Relaxed crystal structures

LiNiPtGe (Pmmm), relaxed in r2SCAN:
{"group": "Pmmm", "cell": {"a": 3.502, "b": 3.686, "c": 3.892}, "sites": [["Li", "1a", 0, 0, 0], ["Ni", "1d", 0.5, 0, 0.5], ["Pt", "1f", 0.5, 0.5, 0], ["Ge", "1g", 0, 0.5, 0.5]]}

VMnFeGe (F-43m), relaxed in r2SCAN:
{"group": "F-43m", "cell": {"a": 5.924}, "sites": [["Ge", "4a", 0, 0, 0], ["V", "4b", 0.5, 0.5, 0.5], ["Mn", "4c", 0.25, 0.25, 0.25], ["Fe", "4d", 0.75, 0.75, 0.75]]}

TiFeRuGe (F-43m), relaxed in r2SCAN:
{"group": "F-43m", "cell": {"a": 5.907}, "sites": [["Ge", "4a", 0, 0, 0], ["Ti", "4b", 0.5, 0.5, 0.5], ["Fe", "4c", 0.25, 0.25, 0.25], ["Ru", "4d", 0.75, 0.75, 0.75]]}

VReRuGe (F-43m), relaxed in r2SCAN:
{"group": "F-43m", "cell": {"a": 6.018}, "sites": [["Ge", "4a", 0, 0, 0], ["V", "4b", 0.5, 0.5, 0.5], ["Re", "4c", 0.25, 0.25, 0.25], ["Ru", "4d", 0.75, 0.75, 0.75]]}

TiRuOsGe (F-43m), relaxed in r2SCAN:
{"group": "F-43m", "cell": {"a": 6.063}, "sites": [["Ge", "4a", 0, 0, 0], ["Ti", "4b", 0.5, 0.5, 0.5], ["Os", "4c", 0.25, 0.25, 0.25], ["Ru", "4d", 0.75, 0.75, 0.75]]}

TiTaGeC (P63mc), no spin, relaxed in r2SCAN:
{"group": "P6_3mc", "cell": {"a": 3.117, "c": 12.985}, "sites": [["C", "2a", 0, 0, 0], ["Ti", "2b", "1/3", "2/3", 0.0877], ["Ta", "2b", "1/3", "2/3", 0.4047], ["Ge", "2b", "1/3", "2/3", 0.7439]]}

TiFeOsGe (F-43m), relaxed in r2SCAN:
{"group": "F-43m", "cell": {"a": 5.942}, "sites": [["Ge", "4a", 0, 0, 0], ["Ti", "4b", 0.5, 0.5, 0.5], ["Os", "4c", 0.25, 0.25, 0.25], ["Fe", "4d", 0.75, 0.75, 0.75]]}

VTcOsGe (F-43m), relaxed in r2SCAN:
{"group": "F-43m", "cell": {"a": 6.016}, "sites": [["Ge", "4a", 0, 0, 0], ["V", "4b", 0.5, 0.5, 0.5], ["Os", "4c", 0.25, 0.25, 0.25], ["Tc", "4d", 0.75, 0.75, 0.75]]}

VCrGeC (P63mc), relaxed in r2SCAN:
{"group": "P6_3mc", "cell": {"a": 2.996, "c": 12.215}, "sites": [["C", "2a", 0, 0, 0], ["Cr", "2b", "1/3", "2/3", 0.082], ["V", "2b", "1/3", "2/3", 0.41], ["Ge", "2b", "1/3", "2/3", 0.7475]]}

VCrGeC (P63mc), no spin, relaxed in r2SCAN:
{"group": "P6_3mc", "cell": {"a": 2.961, "c": 11.95}, "sites": [["C", "2a", 0, 0, 0], ["Cr", "2b", "1/3", "2/3", 0.0845], ["V", "2b", "1/3", "2/3", 0.4094], ["Ge", "2b", "1/3", "2/3", 0.7428]]}
